Relaxed structures: Ta7Ni

Biaxial strain was applied to Ta7Ni in the (110) plane. Positive strain is tensile. The atoms and the rest of the lattice relaxed, so that the only stress is the imposed one.

Ta7Ni (Im-3m), +0.75% biaxial strain in the (110) plane, relaxed in r2SCAN:
{"group": "Fmmm", "cell": {"a": 6.539, "b": 9.092, "c": 9.247}, "sites": [["Ni", "4a", 0, 0, 0], ["Ta", "4b", 0, 0, 0.5], ["Ta", "8c", 0, 0.25, 0.25], ["Ta", "8d", 0.25, 0, 0.25], ["Ta", "8e", 0.25, 0.25, 0]]}

Ta7Ni (Im-3m), +0.75% biaxial strain in the (110) plane, relaxed in PBEsol:
{"group": "Fmmm", "cell": {"a": 6.495, "b": 9.04, "c": 9.185}, "sites": [["Ni", "4a", 0, 0, 0], ["Ta", "4b", 0, 0, 0.5], ["Ta", "8c", 0, 0.25, 0.25], ["Ta", "8d", 0.25, 0, 0.25], ["Ta", "8e", 0.25, 0.25, 0]]}

Ta7Ni (Im-3m), +0.75% biaxial strain in the (110) plane, relaxed in HSE06:
{"group": "Fmmm", "cell": {"a": 6.539, "b": 9.087, "c": 9.248}, "sites": [["Ni", "4a", 0, 0, 0], ["Ta", "4b", 0, 0, 0.5], ["Ta", "8c", 0, 0.25, 0.25], ["Ta", "8d", 0.25, 0, 0.25], ["Ta", "8e", 0.25, 0.25, 0]]}

Ta7Ni (Im-3m), +1.5% biaxial strain in the (110) plane, relaxed in r2SCAN:
{"group": "Fmmm", "cell": {"a": 6.587, "b": 9.012, "c": 9.316}, "sites": [["Ni", "4a", 0, 0, 0], ["Ta", "4b", 0, 0, 0.5], ["Ta", "8c", 0, 0.25, 0.25], ["Ta", "8d", 0.25, 0, 0.25], ["Ta", "8e", 0.25, 0.25, 0]]}

Ta7Ni (Im-3m), +1.5% biaxial strain in the (110) plane, relaxed in PBEsol:
{"group": "Fmmm", "cell": {"a": 6.543, "b": 8.967, "c": 9.253}, "sites": [["Ni", "4a", 0, 0, 0], ["Ta", "4b", 0, 0, 0.5], ["Ta", "8c", 0, 0.25, 0.25], ["Ta", "8d", 0.25, 0, 0.25], ["Ta", "8e", 0.25, 0.25, 0]]}

Ta7Ni (Im-3m), +1.5% biaxial strain in the (110) plane, relaxed in HSE06:
{"group": "Fmmm", "cell": {"a": 6.588, "b": 9.002, "c": 9.317}, "sites": [["Ni", "4a", 0, 0, 0], ["Ta", "4b", 0, 0, 0.5], ["Ta", "8c", 0, 0.25, 0.25], ["Ta", "8d", 0.25, 0, 0.25], ["Ta", "8e", 0.25, 0.25, 0]]}

Ta7Ni (Im-3m), +2.25% biaxial strain in the (110) plane, relaxed in r2SCAN:
{"group": "Fmmm", "cell": {"a": 6.636, "b": 8.936, "c": 9.385}, "sites": [["Ni", "4a", 0, 0, 0], ["Ta", "4b", 0, 0, 0.5], ["Ta", "8c", 0, 0.25, 0.25], ["Ta", "8d", 0.25, 0, 0.25], ["Ta", "8e", 0.25, 0.25, 0]]}

Ta7Ni (Im-3m), +2.25% biaxial strain in the (110) plane, relaxed in PBEsol:
{"group": "Fmmm", "cell": {"a": 6.591, "b": 8.896, "c": 9.322}, "sites": [["Ni", "4a", 0, 0, 0], ["Ta", "4b", 0, 0, 0.5], ["Ta", "8c", 0, 0.25, 0.25], ["Ta", "8d", 0.25, 0, 0.25], ["Ta", "8e", 0.25, 0.25, 0]]}

Ta7Ni (Im-3m), +2.25% biaxial strain in the (110) plane, relaxed in HSE06:
{"group": "Fmmm", "cell": {"a": 6.637, "b": 8.923, "c": 9.386}, "sites": [["Ni", "4a", 0, 0, 0], ["Ta", "4b", 0, 0, 0.5], ["Ta", "8c", 0, 0.25, 0.25], ["Ta", "8d", 0.25, 0, 0.25], ["Ta", "8e", 0.25, 0.25, 0]]}

Ta7Ni (Im-3m), +2.25% biaxial strain in the (110) plane, other dimensions held, relaxed in r2SCAN:
{"group": "Fmmm", "cell": {"a": 6.636, "b": 9.178, "c": 9.385}, "sites": [["Ni", "4a", 0, 0, 0], ["Ta", "4b", 0, 0, 0.5], ["Ta", "8c", 0, 0.25, 0.25], ["Ta", "8d", 0.25, 0, 0.25], ["Ta", "8e", 0.25, 0.25, 0]]}

Ta7Ni (Im-3m), +2.25% biaxial strain in the (110) plane, other dimensions held, relaxed in PBEsol:
{"group": "Fmmm", "cell": {"a": 6.591, "b": 9.117, "c": 9.322}, "sites": [["Ni", "4a", 0, 0, 0], ["Ta", "4b", 0, 0, 0.5], ["Ta", "8c", 0, 0.25, 0.25], ["Ta", "8d", 0.25, 0, 0.25], ["Ta", "8e", 0.25, 0.25, 0]]}

Ta7Ni (Im-3m), +2.25% biaxial strain in the (110) plane, other dimensions held, relaxed in HSE06:
{"group": "Fmmm", "cell": {"a": 6.637, "b": 9.179, "c": 9.386}, "sites": [["Ni", "4a", 0, 0, 0], ["Ta", "4b", 0, 0, 0.5], ["Ta", "8c", 0, 0.25, 0.25], ["Ta", "8d", 0.25, 0, 0.25], ["Ta", "8e", 0.25, 0.25, 0]]}
